Relaxed structures: F-43m BAs(110) on Cc BiScO3(010)

6 cells of BAs(110) on 1 of BiScO3(010), with [1-1-4] along [100]; the film is strained by −0.1% and −3.0% in the plane and +0.7% along its normal. The learned potential PET-MAD placed the film on the substrate, for up to three pairs of terminations. DFT then relaxed up to 6 Å on each side of the interface, with the rest of the substrate held and the rest of the film rigid, and the same atoms of each slab alone.

The interface (84 As, 84 B, 28 Bi, 84 O and 28 Sc atoms), relaxed in r2SCAN+rVV10:
308
Lattice="9.8554 0 0 3.1643 9.5394 0 0 0 57.6" pbc="T T F"
O 7.744 7.409 7.042
O 2.59 7.514 7.092
O 6.696 0.191 7.377
O 5.26 9.184 7.406
O 3.398 2.335 7.839
Bi 4.428 7.354 7.93
Bi 7.872 9.281 7.89
O 6.529 4.521 8.09
Sc 11.245 8.618 8.23
Sc 7.896 6.057 8.417
Sc 1.803 1.287 8.489
Bi 7.828 2.641 8.633
Sc 4.739 3.571 8.557
O 9.546 0.689 8.731
Bi 11.278 4.926 8.754
O 10.018 6.947 8.828
O 9.033 4.473 9.233
O 5.853 2.31 9.633
O 3.651 4.884 9.568
O 1.302 2.957 9.749
O 3.156 7.679 9.822
O 7.553 7.339 9.983
O 2.153 0.262 10.201
O 10.587 9.199 10.249
Bi 9.796 0.09 10.792
O 8.321 2.323 10.797
O 11.109 5.437 10.875
Bi 9.661 7.333 10.941
Sc 9.81 3.663 11.204
Sc 3.261 6.061 11.241
Sc 6.537 1.275 11.296
Sc 6.406 8.463 11.327
Bi 3.117 2.504 11.572
O 4.633 0.48 11.683
Bi 6.526 4.78 11.669
O 5.16 6.797 11.719
O 1.119 2.531 12.509
O 3.684 4.45 12.497
O 8.568 4.82 12.475
O 6.078 2.873 12.553
O 2.702 7.301 12.929
O 7.661 7.643 12.885
O 5.266 9.22 12.941
O 6.986 0.05 12.963
Bi 4.948 0.025 13.816
O 3.53 2.054 13.767
O 6.171 5.288 13.77
Bi 4.718 7.301 13.833
Sc 4.845 3.665 14.138
Sc 1.598 1.283 14.175
Sc 8.108 6.053 14.158
Sc 11.355 8.434 14.196
Bi 8.063 2.531 14.501
Bi 1.602 4.795 14.517
O 9.517 0.518 14.564
O 10.04 6.824 14.566
O 6.047 2.531 15.404
O 1.151 2.873 15.448
O 8.611 4.45 15.393
O 3.641 4.82 15.371
O 7.629 7.301 15.825
O 2.733 7.643 15.781
O 10.193 9.22 15.836
O 2.059 0.05 15.858
Bi 0.02 0.025 16.712
O 8.457 2.054 16.663
O 11.099 5.288 16.665
Bi 9.646 7.301 16.728
Sc 9.773 3.665 17.033
Sc 6.526 1.283 17.071
Sc 3.18 6.053 17.054
Sc 6.427 8.434 17.091
Bi 3.136 2.531 17.396
Bi 6.53 4.795 17.413
O 4.589 0.518 17.459
O 5.112 6.824 17.462
O 1.119 2.531 18.3
O 6.078 2.873 18.344
O 3.684 4.45 18.288
O 8.568 4.82 18.267
O 2.702 7.301 18.72
O 7.661 7.643 18.677
O 5.266 9.22 18.732
O 6.986 0.05 18.754
Bi 4.948 0.025 19.607
O 3.53 2.054 19.558
O 6.171 5.288 19.561
Bi 4.718 7.301 19.624
Sc 4.845 3.665 19.929
Sc 8.108 6.053 19.949
Sc 1.598 1.283 19.967
Sc 11.355 8.434 19.987
Bi 8.063 2.531 20.292
Bi 1.602 4.795 20.309
O 9.517 0.518 20.355
O 10.04 6.824 20.358
O 6.047 2.531 21.195
O 1.151 2.873 21.239
O 8.611 4.45 21.184
O 3.641 4.82 21.162
O 10.13 9.249 21.492
O 7.587 7.293 21.578
O 2.047 0.086 21.703
O 2.594 7.652 21.676
O 8.475 2.04 22.438
Bi 9.838 0.068 22.521
O 11.076 5.271 22.452
Bi 9.63 7.388 22.472
Sc 6.529 1.24 22.838
Sc 9.793 3.657 22.807
Sc 6.387 8.35 22.846
Sc 3.143 6.052 22.869
O 4.648 0.335 23.032
Bi 3.226 2.517 23.01
Bi 6.469 4.628 23.287
O 4.928 6.95 23.331
O 1.242 2.475 24.017
O 3.615 4.412 24.084
O 8.524 4.653 24.117
O 6.035 2.772 24.169
O 10.299 9.431 24.271
O 7.494 7.411 24.474
O 2.524 6.965 24.797
O 5.706 9.218 24.812
O 3.729 1.916 25.011
Bi 7.998 9.468 25.223
O 6.034 5.205 25.338
O 9.728 0.373 25.5
Sc 1.783 1.333 25.621
Bi 4.902 7.134 25.561
Bi 11.272 5.266 25.723
Sc 8.108 5.891 25.676
Sc 11.305 8.522 25.709
Sc 4.457 3.66 25.859
O 9.877 6.925 25.931
Bi 8.46 2.115 26.078
O 3.726 5.403 26.929
O 7.209 0.613 27.02
O 2.687 2.751 26.963
O 8.489 4.355 27.05
B 6.523 1.075 28.216
B 2.101 2.882 28.223
As 5.964 3.119 28.161
B 7.646 4.415 28.195
B 3.253 5.847 28.222
As 6.878 6.407 28.216
As 12.445 7.871 28.193
As 4.732 0.019 28.273
As 10.242 1.646 28.315
As 11.362 4.831 28.45
B 3.962 9.231 28.627
B 8.354 7.655 28.667
B 4.918 3.542 29.943
As 7.595 0.771 29.989
As 3.213 2.402 29.968
As 8.623 4.006 30.009
As 4.318 5.515 29.961
B 5.889 6.793 30.023
As 9.727 7.172 30.036
B 11.393 8.357 30.004
As 5.304 8.766 30.046
B 3.762 0.432 30.052
B 9.197 2.027 30.071
B 10.248 5.203 30.074
As 4.877 0.013 31.72
B 6.526 1.193 31.707
As 10.342 1.604 31.716
B 2.135 2.802 31.693
As 5.94 3.166 31.693
B 7.562 4.384 31.715
As 11.401 4.776 31.718
B 3.203 5.953 31.679
As 6.995 6.369 31.706
B 8.622 7.586 31.741
As 12.458 7.93 31.702
B 4.206 9.164 31.747
B 3.799 0.41 33.409
As 7.615 0.799 33.408
B 9.255 2 33.409
As 3.215 2.389 33.408
B 4.854 3.59 33.409
As 8.67 3.978 33.408
B 10.309 5.18 33.409
As 4.269 5.568 33.408
B 5.909 6.77 33.409
As 9.725 7.158 33.408
B 11.364 8.36 33.409
As 5.324 8.748 33.408
As 4.887 0.004 35.111
B 6.527 1.205 35.111
As 10.343 1.594 35.111
B 2.127 2.795 35.111
As 5.942 3.183 35.111
B 7.582 4.385 35.111
As 11.397 4.773 35.111
B 3.181 5.975 35.111
As 6.997 6.363 35.111
B 8.636 7.565 35.111
As 12.452 7.953 35.111
B 4.236 9.155 35.111
B 3.799 0.41 36.814
As 7.615 0.799 36.813
B 9.255 2 36.814
As 3.215 2.389 36.813
B 4.854 3.59 36.814
As 8.67 3.978 36.813
B 10.309 5.18 36.814
As 4.269 5.568 36.813
B 5.909 6.77 36.814
As 9.725 7.158 36.813
B 11.364 8.36 36.814
As 5.324 8.748 36.813
As 4.887 0.004 38.516
B 6.527 1.205 38.516
As 10.343 1.594 38.516
B 2.127 2.795 38.516
As 5.942 3.183 38.516
B 7.582 4.385 38.516
As 11.397 4.773 38.516
B 3.181 5.975 38.516
As 6.997 6.363 38.516
B 8.636 7.565 38.516
As 12.452 7.953 38.516
B 4.236 9.155 38.516
B 3.799 0.41 40.218
As 7.615 0.799 40.218
B 9.255 2 40.218
As 3.215 2.389 40.218
B 4.854 3.59 40.218
As 8.67 3.978 40.218
B 10.309 5.18 40.218
As 4.269 5.568 40.218
B 5.909 6.77 40.218
As 9.725 7.158 40.218
B 11.364 8.36 40.218
As 5.324 8.748 40.218
As 4.887 0.004 41.92
B 6.527 1.205 41.921
As 10.343 1.594 41.92
B 2.127 2.795 41.921
As 5.942 3.183 41.92
B 7.582 4.385 41.921
As 11.397 4.773 41.92
B 3.181 5.975 41.921
As 6.997 6.363 41.92
B 8.636 7.565 41.921
As 12.452 7.953 41.92
B 4.236 9.155 41.921
B 3.799 0.41 43.623
As 7.615 0.799 43.623
B 9.255 2 43.623
As 3.215 2.389 43.623
B 4.854 3.59 43.623
As 8.67 3.978 43.623
B 10.309 5.18 43.623
As 4.269 5.568 43.623
B 5.909 6.77 43.623
As 9.725 7.158 43.623
B 11.364 8.36 43.623
As 5.324 8.748 43.623
As 4.887 0.004 45.325
B 6.527 1.205 45.325
As 10.343 1.594 45.325
B 2.127 2.795 45.325
As 5.942 3.183 45.325
B 7.582 4.385 45.325
As 11.397 4.773 45.325
B 3.181 5.975 45.325
As 6.997 6.363 45.325
B 8.636 7.565 45.325
As 12.452 7.953 45.325
B 4.236 9.155 45.325
B 3.795 0.412 47.007
As 7.61 0.802 47.028
B 9.25 2.002 47.007
As 3.21 2.392 47.028
B 4.85 3.592 47.007
As 8.665 3.982 47.028
B 10.305 5.182 47.007
As 4.265 5.572 47.028
B 5.904 6.772 47.007
As 9.72 7.161 47.028
B 11.36 8.362 47.007
As 5.319 8.751 47.028
As 4.895 0.002 48.722
B 6.522 1.212 48.745
As 10.35 1.592 48.722
B 2.122 2.802 48.745
As 5.949 3.182 48.722
B 7.577 4.392 48.745
As 11.404 4.771 48.722
B 3.177 5.982 48.745
As 7.004 6.361 48.722
B 8.632 7.572 48.745
As 12.459 7.951 48.722
B 4.231 9.161 48.745
B 3.516 0.486 50.068
B 8.971 2.076 50.068
B 4.571 3.666 50.068
B 10.026 5.255 50.068
B 5.626 6.845 50.068
B 11.081 8.435 50.068
As 7.504 0.81 50.614
As 3.104 2.4 50.614
As 8.559 3.99 50.614
As 4.159 5.58 50.614
As 9.614 7.17 50.614
As 5.213 8.759 50.614

The strained slab of F-43m BAs(110) alone (84 As and 84 B atoms), relaxed in r2SCAN+rVV10:
168
Lattice="9.8554 0 0 3.1643 9.5394 0 0 0 35.84" pbc="T T F"
As 10.207 1.566 6.655
As 5.807 3.155 6.655
As 11.261 4.746 6.655
As 6.861 6.336 6.655
As 12.316 7.925 6.655
As 7.915 9.515 6.655
B 6.22 1.24 7.211
B 1.82 2.831 7.212
B 7.275 4.421 7.212
B 2.875 6.011 7.211
B 8.331 7.6 7.211
B 3.93 9.19 7.212
B 3.785 0.376 8.542
B 9.24 1.966 8.542
B 4.84 3.556 8.542
B 10.294 5.146 8.542
B 5.894 6.736 8.542
B 11.349 8.326 8.542
As 7.608 0.756 8.562
As 3.208 2.345 8.562
As 8.663 3.935 8.562
As 4.263 5.525 8.562
As 9.718 7.115 8.562
As 5.318 8.705 8.562
B 6.508 1.17 10.278
As 10.327 1.557 10.251
B 2.108 2.76 10.278
As 5.926 3.147 10.25
B 7.563 4.35 10.278
As 11.381 4.737 10.25
B 3.163 5.94 10.278
As 6.981 6.327 10.25
B 8.618 7.53 10.278
As 12.436 7.917 10.25
B 4.218 9.119 10.278
As 8.036 9.507 10.25
B 3.79 0.373 11.962
As 7.605 0.761 11.961
B 9.245 1.963 11.962
As 3.205 2.351 11.961
B 4.844 3.553 11.962
As 8.66 3.941 11.961
B 10.299 5.143 11.962
As 4.26 5.531 11.961
B 5.899 6.732 11.962
As 9.715 7.121 11.961
B 11.354 8.322 11.962
As 5.314 8.71 11.961
B 6.517 1.168 13.664
As 10.333 1.556 13.664
B 2.117 2.758 13.664
As 5.932 3.146 13.664
B 7.572 4.348 13.664
As 11.387 4.736 13.664
B 3.172 5.937 13.664
As 6.987 6.326 13.664
B 8.627 7.527 13.664
As 12.442 7.915 13.664
B 4.226 9.117 13.664
As 8.042 9.505 13.664
B 3.79 0.373 15.367
As 7.605 0.761 15.366
B 9.245 1.963 15.367
As 3.205 2.351 15.366
B 4.844 3.553 15.367
As 8.66 3.941 15.366
B 10.299 5.143 15.367
As 4.26 5.531 15.366
B 5.899 6.732 15.367
As 9.715 7.121 15.366
B 11.354 8.322 15.367
As 5.314 8.71 15.366
B 6.517 1.168 17.069
As 10.333 1.556 17.069
B 2.117 2.758 17.069
As 5.932 3.146 17.069
B 7.572 4.348 17.069
As 11.387 4.736 17.069
B 3.172 5.937 17.069
As 6.987 6.326 17.069
B 8.627 7.527 17.069
As 12.442 7.915 17.069
B 4.226 9.117 17.069
As 8.042 9.505 17.069
B 3.79 0.373 18.771
As 7.605 0.761 18.771
B 9.245 1.963 18.771
As 3.205 2.351 18.771
B 4.844 3.553 18.771
As 8.66 3.941 18.771
B 10.299 5.143 18.771
As 4.26 5.531 18.771
B 5.899 6.732 18.771
As 9.715 7.121 18.771
B 11.354 8.322 18.771
As 5.314 8.71 18.771
B 6.517 1.168 20.474
As 10.333 1.556 20.473
B 2.117 2.758 20.474
As 5.932 3.146 20.473
B 7.572 4.348 20.474
As 11.387 4.736 20.473
B 3.172 5.937 20.474
As 6.987 6.326 20.473
B 8.627 7.527 20.474
As 12.442 7.915 20.473
B 4.226 9.117 20.474
As 8.042 9.505 20.473
B 3.79 0.373 22.176
As 7.605 0.761 22.176
B 9.245 1.963 22.176
As 3.205 2.351 22.176
B 4.844 3.553 22.176
As 8.66 3.941 22.176
B 10.299 5.143 22.176
As 4.26 5.531 22.176
B 5.899 6.732 22.176
As 9.715 7.121 22.176
B 11.354 8.322 22.176
As 5.314 8.71 22.176
B 6.517 1.168 23.878
As 10.333 1.556 23.878
B 2.117 2.758 23.878
As 5.932 3.146 23.878
B 7.572 4.348 23.878
As 11.387 4.736 23.878
B 3.172 5.937 23.878
As 6.987 6.326 23.878
B 8.627 7.527 23.878
As 12.442 7.915 23.878
B 4.226 9.117 23.878
As 8.042 9.505 23.878
B 3.785 0.375 25.56
As 7.6 0.764 25.581
B 9.24 1.965 25.56
As 3.2 2.354 25.581
B 4.84 3.554 25.56
As 8.655 3.944 25.581
B 10.295 5.144 25.56
As 4.255 5.534 25.581
B 5.895 6.734 25.56
As 9.71 7.124 25.581
B 11.35 8.324 25.56
As 5.309 8.714 25.581
B 6.512 1.174 27.299
As 10.34 1.554 27.275
B 2.112 2.764 27.299
As 5.939 3.144 27.275
B 7.567 4.354 27.299
As 11.395 4.734 27.275
B 3.167 5.944 27.299
As 6.994 6.324 27.275
B 8.622 7.534 27.299
As 12.449 7.914 27.275
B 4.222 9.124 27.299
As 8.049 9.504 27.275
B 3.506 0.448 28.621
B 8.961 2.038 28.621
B 4.561 3.628 28.621
B 10.016 5.218 28.621
B 5.616 6.808 28.621
B 11.071 8.398 28.621
As 7.495 0.772 29.167
As 3.094 2.362 29.167
As 8.549 3.952 29.167
As 4.149 5.542 29.167
As 9.604 7.132 29.167
As 5.204 8.722 29.167
